Relaxed structures from a DFT study of one Mo atom on free-standing monolayer 1H-WSe2 with one W vacancy

They can include metastable forms and reference structures, such as a clean host or a free molecule. Learned potentials proposed many of the starting structures, and made any amorphous part.

A slab (MoSe54W26, net moment 2 μB), relaxed in r2SCAN+rVV10:
81
Lattice="14.8463 8.5715 0 -14.8463 8.5715 0 0 0 17" pbc="T T F"
Se 1.816 16.079 5.993
Se 3.238 1.887 6.111
Se 1.643 4.812 6.117
Se 4.93 4.757 6.124
Se -9.803 7.566 6.061
Se -6.568 7.589 6.121
Se -3.292 7.614 6.14
Se -0.006 7.625 6.144
Se 3.297 7.617 6.139
Se 6.603 7.598 6.144
Se 4.976 10.441 6.127
Se -8.26 10.463 6.103
Se -4.958 10.469 6.128
Se -1.655 10.486 6.137
Se 1.637 10.483 6.122
Se -6.609 13.324 6.144
Se 3.362 13.264 6.081
Se 6.646 13.289 6.123
Se -4.929 4.725 6.168
Se -1.653 4.72 6.245
Se 9.912 7.607 6.209
Se 8.281 10.451 6.182
Se -3.32 13.332 6.171
Se -0.034 13.396 6.172
Se -0.021 1.871 6.309
Se 11.573 10.44 6.296
Se 13.282 7.679 6.383
W -11.484 8.463 7.694
W 1.75 14.252 7.742
W 1.596 2.942 7.776
W -6.585 5.697 7.809
W -3.333 5.746 7.835
W 0.039 5.742 7.829
W 3.292 5.709 7.808
W 6.575 5.691 7.805
W 8.22 8.538 7.842
W -8.227 8.553 7.768
W -4.949 8.568 7.796
W -1.653 8.584 7.81
W 1.649 8.588 7.799
W 4.952 8.552 7.805
W -9.918 11.407 7.763
W -6.625 11.405 7.79
W -3.318 11.407 7.809
W -0.004 11.443 7.799
W 3.319 11.394 7.781
W 6.604 11.404 7.811
W -4.978 14.248 7.844
W 4.987 14.253 7.758
W 9.887 11.43 7.881
W -1.733 14.309 7.881
W -1.679 2.856 7.983
W 11.501 8.534 7.956
Se 1.671 16.153 9.292
Se 0.027 1.705 9.447
Se -9.87 7.584 9.422
Se -11.597 10.4 9.365
Se -8.283 10.45 9.441
Se 3.35 13.297 9.435
Se 0.035 13.38 9.439
Se 4.928 4.717 9.46
Se -4.966 4.785 9.517
Se 1.657 4.77 9.508
Se -1.653 4.925 9.528
Se 9.807 7.55 9.542
Se -6.602 7.616 9.458
Se 3.293 7.621 9.467
Se 6.563 7.58 9.49
Se -3.311 7.664 9.486
Se 0.013 7.663 9.479
Se -4.979 10.463 9.465
Se -1.646 10.493 9.473
Se 1.651 10.494 9.46
Se 4.946 10.455 9.469
Se 8.206 10.451 9.508
Se -6.644 13.286 9.478
Se -3.351 13.272 9.515
Se 6.6 13.319 9.462
Se 11.435 10.409 9.625
Se -1.797 16.082 9.665
Mo -1.464 2.864 11.007

A slab (MoSe54W26, net moment 2 μB), relaxed in r2SCAN+rVV10:
81
Lattice="14.8463 8.5715 0 -14.8463 8.5715 0 0 0 17" pbc="T T F"
Se -3.297 1.903 6.836
Se -0.001 1.906 6.836
Se 3.295 1.903 6.836
Se -8.247 4.761 6.834
Se -4.948 4.761 6.834
Se -1.65 4.764 6.834
Se 1.648 4.765 6.834
Se 4.946 4.761 6.834
Se 8.245 4.761 6.834
Se -13.196 7.618 6.836
Se -9.896 7.617 6.834
Se -6.598 7.618 6.834
Se -3.3 7.62 6.834
Se -0.001 7.621 6.834
Se 3.298 7.62 6.834
Se 6.596 7.618 6.834
Se 9.894 7.617 6.834
Se 13.194 7.618 6.836
Se -8.25 10.475 6.834
Se -4.951 10.476 6.834
Se -1.651 10.478 6.834
Se 1.648 10.478 6.834
Se 4.949 10.476 6.834
Se 8.248 10.475 6.834
Se -3.303 13.332 6.834
Se -0.001 13.337 6.836
Se 3.301 13.332 6.834
Mo -0.001 -0.001 8.5
W -4.948 2.856 8.5
W -1.646 2.859 8.5
W 1.644 2.86 8.5
W 4.946 2.856 8.5
W -9.896 5.713 8.5
W -6.598 5.713 8.5
W -3.3 5.715 8.5
W -0.001 5.717 8.5
W 3.298 5.716 8.5
W 6.596 5.713 8.5
W 9.894 5.712 8.5
W -11.548 8.566 8.5
W -8.247 8.571 8.5
W -4.95 8.571 8.5
W -1.651 8.573 8.5
W 1.648 8.573 8.5
W 4.948 8.571 8.5
W 8.246 8.571 8.5
W 11.546 8.566 8.5
W -6.601 11.428 8.5
W -3.301 11.428 8.5
W -0.001 11.43 8.5
W 3.299 11.428 8.5
W 6.599 11.428 8.5
W -1.655 14.288 8.5
W 1.653 14.288 8.5
Se -3.297 1.903 10.164
Se -0.001 1.906 10.164
Se 3.295 1.903 10.164
Se -8.247 4.761 10.166
Se -4.948 4.761 10.166
Se -1.65 4.764 10.166
Se 1.648 4.765 10.166
Se 4.946 4.761 10.166
Se 8.245 4.761 10.166
Se -13.196 7.618 10.164
Se -9.896 7.617 10.166
Se -6.598 7.618 10.166
Se -3.3 7.62 10.166
Se -0.001 7.621 10.166
Se 3.298 7.62 10.166
Se 6.596 7.618 10.166
Se 9.894 7.617 10.166
Se 13.194 7.618 10.165
Se -8.25 10.475 10.166
Se -4.951 10.476 10.166
Se -1.651 10.478 10.166
Se 1.648 10.478 10.166
Se 4.949 10.476 10.166
Se 8.248 10.475 10.166
Se -3.303 13.332 10.166
Se -0.001 13.337 10.164
Se 3.301 13.332 10.166

A slab (MoSe54W26, net moment 2 μB), relaxed in r2SCAN+rVV10:
81
Lattice="14.8463 8.5715 0 -14.8463 8.5715 0 0 0 17" pbc="T T F"
Se -6.596 7.612 6.35
Se -3.296 7.625 6.35
Se 3.293 7.625 6.35
Se 6.594 7.612 6.35
Se -4.958 10.477 6.35
Se 4.956 10.477 6.35
Se -3.263 1.883 6.437
Se 3.261 1.883 6.437
Se -4.94 4.75 6.368
Se 4.938 4.75 6.368
Se -8.249 4.762 6.371
Se -1.647 4.768 6.395
Se 1.644 4.768 6.395
Se 8.246 4.761 6.37
Se -9.896 7.612 6.395
Se -0.001 7.619 6.371
Se 9.893 7.612 6.394
Se -8.264 10.473 6.368
Se -1.645 10.49 6.368
Se 1.643 10.49 6.368
Se 8.262 10.474 6.368
Se -3.307 13.334 6.394
Se 3.305 13.334 6.395
Se -0.001 13.376 6.437
Se -0.001 1.839 6.657
Se -13.254 7.652 6.656
Se 13.251 7.651 6.655
W -6.589 5.713 8.026
W -3.308 5.741 8.035
W 3.306 5.741 8.035
W 6.587 5.713 8.026
W -8.222 8.565 8.035
W -4.95 8.571 8.014
W -1.655 8.581 8.026
W 1.652 8.581 8.026
W 4.948 8.571 8.014
W 8.22 8.565 8.035
W -6.606 11.42 8.026
W -3.319 11.408 8.035
W 3.317 11.408 8.035
W 6.604 11.42 8.026
W -4.951 2.857 8.053
W -1.685 2.938 8.111
W 1.683 2.938 8.111
W 4.949 2.858 8.053
W -9.879 5.703 8.063
W -0.001 5.737 8.063
W 9.877 5.703 8.062
W -11.461 8.561 8.111
W 11.459 8.561 8.11
W -0.001 11.427 8.053
W -1.704 14.215 8.11
W 1.701 14.215 8.111
Se -8.219 4.744 9.702
Se 8.217 4.744 9.702
Se -4.954 4.775 9.702
Se 4.952 4.775 9.702
Se -1.684 4.862 9.746
Se 1.682 4.862 9.746
Se -9.794 7.597 9.747
Se -6.573 7.613 9.693
Se -3.308 7.644 9.693
Se 3.306 7.644 9.693
Se 6.571 7.613 9.693
Se 9.793 7.597 9.746
Se -0.001 7.654 9.702
Se -8.235 10.473 9.702
Se -4.968 10.456 9.693
Se -1.66 10.466 9.702
Se 1.658 10.466 9.702
Se 4.965 10.456 9.693
Se 8.233 10.473 9.702
Se -3.371 13.254 9.746
Se 3.369 13.254 9.746
Se -3.331 1.922 9.752
Se 3.329 1.923 9.752
Se -0.001 13.298 9.752
Se -0.001 2.266 9.961
Se -12.884 7.438 9.962
Se 12.882 7.437 9.961
Mo -0.001 -0.001 10.65

A slab (MoSe54W26, net moment 2 μB), relaxed in r2SCAN+rVV10:
81
Lattice="14.8463 8.5715 0 -14.8463 8.5715 0 0 0 17" pbc="T T F"
Mo -0.001 -0.001 6.35
Se -0.001 2.268 7.036
Se -12.883 7.437 7.037
Se 12.881 7.438 7.036
Se -3.332 1.923 7.247
Se 3.329 1.922 7.247
Se -0.001 13.298 7.247
Se -8.218 4.744 7.297
Se 8.216 4.744 7.297
Se -4.954 4.776 7.297
Se 4.952 4.775 7.297
Se -1.684 4.863 7.253
Se 1.682 4.863 7.253
Se -9.794 7.597 7.253
Se -6.573 7.613 7.306
Se -3.309 7.644 7.306
Se 3.306 7.644 7.306
Se 6.571 7.613 7.306
Se 9.792 7.597 7.253
Se -0.001 7.654 7.297
Se -8.235 10.473 7.297
Se -4.968 10.456 7.306
Se -1.66 10.466 7.297
Se 1.658 10.466 7.297
Se 4.966 10.456 7.306
Se 8.233 10.473 7.297
Se -3.371 13.254 7.253
Se 3.369 13.253 7.253
W -4.951 2.858 8.946
W -1.685 2.938 8.888
W 1.683 2.938 8.888
W 4.949 2.857 8.946
W -9.879 5.703 8.937
W -0.001 5.737 8.936
W 9.877 5.703 8.936
W -11.461 8.56 8.888
W 11.459 8.561 8.888
W -0.001 11.427 8.946
W -1.704 14.215 8.888
W 1.702 14.215 8.888
W -6.589 5.713 8.973
W -3.308 5.741 8.964
W 3.306 5.741 8.964
W 6.587 5.713 8.973
W -8.222 8.565 8.964
W -4.95 8.571 8.985
W -1.655 8.581 8.973
W 1.653 8.581 8.973
W 4.948 8.571 8.985
W 8.22 8.565 8.964
W -6.606 11.42 8.973
W -3.319 11.408 8.964
W 3.317 11.408 8.964
W 6.604 11.42 8.973
Se -0.001 1.839 10.342
Se -13.254 7.651 10.343
Se 13.252 7.652 10.342
Se -3.263 1.883 10.562
Se 3.26 1.883 10.562
Se -4.94 4.75 10.631
Se 4.938 4.75 10.631
Se -8.249 4.761 10.629
Se -1.647 4.767 10.604
Se 1.644 4.767 10.604
Se 8.247 4.762 10.629
Se -9.896 7.612 10.604
Se -6.596 7.612 10.65
Se -3.296 7.625 10.65
Se -0.001 7.619 10.629
Se 3.293 7.625 10.65
Se 6.594 7.612 10.65
Se 9.894 7.613 10.604
Se -8.264 10.474 10.631
Se -4.958 10.477 10.65
Se -1.645 10.491 10.631
Se 1.643 10.491 10.631
Se 4.956 10.477 10.65
Se 8.262 10.474 10.631
Se -3.307 13.334 10.604
Se 3.305 13.334 10.604
Se -0.001 13.377 10.562
